Relaxed crystal structures

Ni2TeS (P-6m2), relaxed in r2SCAN+rVV10:
{"group": "P-6m2", "cell": {"a": 3.701, "c": 5.569}, "sites": [["Ni", "2g", 0, 0, 0.2722], ["Te", "1c", "1/3", "2/3", 0], ["S", "1f", "2/3", "1/3", 0.5]]}

Ni2TeS (P4/nmm), relaxed in r2SCAN+rVV10:
{"group": "P4/nmm", "origin": 2, "cell": {"a": 3.64, "c": 11.028}, "sites": [["Ni", "4f", 0.75, 0.25, 0.2222], ["S", "2c", 0.25, 0.25, 0.11], ["Te", "2c", 0.75, 0.75, 0.3827]]}

Ni2TeS (R3m), relaxed in r2SCAN+rVV10:
{"group": "R3m", "cell": {"a": 10.014, "c": 6.688}, "sites": [["Ni", "9b", 0.0823, -0.0823, 0.226], ["Ni", "9b", 0.0879, -0.0879, 0.7799], ["S", "9b", -0.1129, 0.1129, 0.0118], ["Te", "9b", -0.1121, 0.1121, 0.5116]]}

Ni2TeS (P1), relaxed in r2SCAN+rVV10:
{"group": "P1", "cell": {"a": 3.947, "b": 5.646, "c": 61.141, "alpha": 88.38, "beta": 89.6, "gamma": 89.81}, "sites": [["S", "1a", 0.25, 0, 0], ["S", "1a", 0.7426, 0.5059, 0.9972], ["S", "1a", 0.7476, -0.011, 0.046], ["S", "1a", 0.2571, 0.49, 0.0462], ["S", "1a", 0.2563, -0.0248, 0.0935], ["S", "1a", 0.7522, 0.4747, 0.0931], ["S", "1a", 0.7529, -0.04, 0.1402], ["S", "1a", 0.2583, 0.4602, 0.1406], ["S", "1a", 0.2598, -0.0541, 0.1877], ["S", "1a", 0.7546, 0.4456, 0.1873], ["S", "1a", 0.7563, -0.0687, 0.2345], ["S", "1a", 0.2616, 0.4314, 0.2349], ["S", "1a", 0.2633, -0.083, 0.282], ["S", "1a", 0.7581, 0.4166, 0.2816], ["S", "1a", 0.7598, -0.098, 0.3288], ["S", "1a", 0.2653, 0.4022, 0.3291], ["S", "1a", 0.2643, -0.1118, 0.3763], ["S", "1a", 0.7619, 0.3869, 0.3758], ["S", "1a", 0.762, 0.8675, 0.4235], ["S", "1a", 0.2816, 0.3708, 0.4231], ["Te", "1a", 0.9791, 0.2704, 0.4685], ["Te", "1a", 0.4439, 0.7772, 0.4785], ["Te", "1a", 0.4379, 0.1517, 0.5196], ["Te", "1a", 0.9418, 0.6591, 0.5337], ["Te", "1a", 0.9332, 0.0791, 0.5715], ["Te", "1a", 0.4332, 0.5956, 0.5872], ["Te", "1a", 0.427, 0.0225, 0.6242], ["Te", "1a", 0.9281, 0.5384, 0.6404], ["Te", "1a", 0.921, -0.0302, 0.6771], ["Te", "1a", 0.4235, 0.4881, 0.6936], ["Te", "1a", 0.4162, 0.9205, 0.7301], ["Te", "1a", 0.9173, 0.4386, 0.7466], ["Te", "1a", 0.9107, 0.8687, 0.7834], ["Te", "1a", 0.4115, 0.3855, 0.7994], ["Te", "1a", 0.4048, 0.8101, 0.8369], ["Te", "1a", 0.9073, 0.3243, 0.8518], ["Te", "1a", 0.8988, 0.7314, 0.8912], ["Te", "1a", 0.4112, 0.2386, 0.9033], ["Te", "1a", 0.3694, 0.6052, 0.9467], ["Te", "1a", 0.9521, 0.1084, 0.9526], ["Ni", "1a", 0.747, 0.134, 0.0103], ["Ni", "1a", 0.5084, 0.7422, 0.0225], ["Ni", "1a", 0.2446, 0.122, 0.0347], ["Ni", "1a", 0.7584, 0.6136, 0.0577], ["Ni", "1a", 0.5023, 0.2279, 0.0697], ["Ni", "1a", 0.2499, 0.6074, 0.0817], ["Ni", "1a", 0.7579, 0.0995, 0.1048], ["Ni", "1a", 0.505, 0.7131, 0.1168], ["Ni", "1a", 0.2505, 0.0921, 0.1289], ["Ni", "1a", 0.7597, 0.5849, 0.152], ["Ni", "1a", 0.5062, 0.1988, 0.164], ["Ni", "1a", 0.252, 0.578, 0.176], ["Ni", "1a", 0.7613, 0.0705, 0.1991], ["Ni", "1a", 0.508, 0.6843, 0.2111], ["Ni", "1a", 0.2539, 0.0633, 0.2231], ["Ni", "1a", 0.7632, 0.5561, 0.2462], ["Ni", "1a", 0.5097, 0.17, 0.2582], ["Ni", "1a", 0.2556, 0.5491, 0.2703], ["Ni", "1a", 0.7648, 0.0416, 0.2934], ["Ni", "1a", 0.5115, 0.6554, 0.3054], ["Ni", "1a", 0.2574, 0.0342, 0.3174], ["Ni", "1a", 0.7665, 0.5266, 0.3405], ["Ni", "1a", 0.5126, 0.1405, 0.3526], ["Ni", "1a", 0.2588, 0.5199, 0.3645], ["Ni", "1a", 0.7658, 0.0122, 0.3879], ["Ni", "1a", 0.5161, 0.6262, 0.3994], ["Ni", "1a", 0.2584, 0.0035, 0.4118], ["Ni", "1a", 0.7751, 0.488, 0.4342], ["Ni", "1a", 0.4875, 0.0972, 0.4483], ["Ni", "1a", 0.9378, -0.047, 0.5005], ["Ni", "1a", 0.4376, -0.1319, 0.5529], ["Ni", "1a", 0.9302, 0.8075, 0.6058], ["Ni", "1a", 0.4245, 0.7543, 0.6588], ["Ni", "1a", 0.92, 0.7043, 0.7118], ["Ni", "1a", 0.4138, 0.6539, 0.7649], ["Ni", "1a", 0.9083, 0.5992, 0.8179], ["Ni", "1a", 0.4056, 0.5304, 0.8709], ["Ni", "1a", 0.8968, 0.432, 0.9237], ["Ni", "1a", 0.459, 0.2617, 0.9744], ["Ni", "1a", 0.2418, 0.6375, 0.9875]]}

Ni2TeS (P-3m1), relaxed in r2SCAN+rVV10:
{"group": "P-3m1", "cell": {"a": 3.66, "c": 12.679}, "sites": [["S", "2d", "2/3", "1/3", 0.1051], ["Ni", "2d", "1/3", "2/3", 0.1545], ["Ni", "2d", "2/3", "1/3", 0.273], ["Te", "2d", "1/3", "2/3", 0.3699]]}

Ni2TeS (Pmmn), relaxed in r2SCAN+rVV10:
{"group": "Pmmn", "origin": 2, "cell": {"a": 3.713, "b": 5.491, "c": 6.43}, "sites": [["Ni", "4e", 0.25, 0.0144, 0.2201], ["Te", "2a", 0.25, 0.25, 0.5923], ["S", "2b", 0.25, 0.75, 0.9296]]}

Ni2TeS (Pc), no spin, relaxed in r2SCAN+rVV10:
{"group": "Pc", "cell": {"a": 3.841, "b": 6.311, "c": 6.129, "beta": 122.27}, "sites": [["Ni", "2a", 0, 0.1993, 0], ["Ni", "2a", 0.4226, 0.2379, 0.5099], ["Te", "2a", 0.7131, 0.4139, 0.2582], ["S", "2a", 0.3255, 0.0735, 0.803]]}

Ni2TeS (C2/m), relaxed in r2SCAN+rVV10:
{"group": "C2/m", "cell": {"a": 24.84, "b": 7.381, "c": 6.125, "beta": 102.8}, "sites": [["Ni", "4i", 0.0331, 0, 0.1772], ["Ni", "4i", 0.2456, 0, 0.0128], ["Ni", "4i", 0.3475, 0, 0.2], ["Ni", "4i", 0.4499, 0, 0.7453], ["Ni", "8j", 0.1018, 0.205, 0.7383], ["Ni", "8j", 0.1517, 0.3098, 0.446], ["Te", "4i", 0.1822, 0, 0.6279], ["Te", "4i", 0.4454, 0, 0.1516], ["Te", "8j", 0.1817, 0.2587, 0.0843], ["S", "4i", 0.0555, 0, 0.8608], ["S", "4i", 0.2844, 0, 0.3966], ["S", "8j", 0.0662, 0.2309, 0.3746]]}
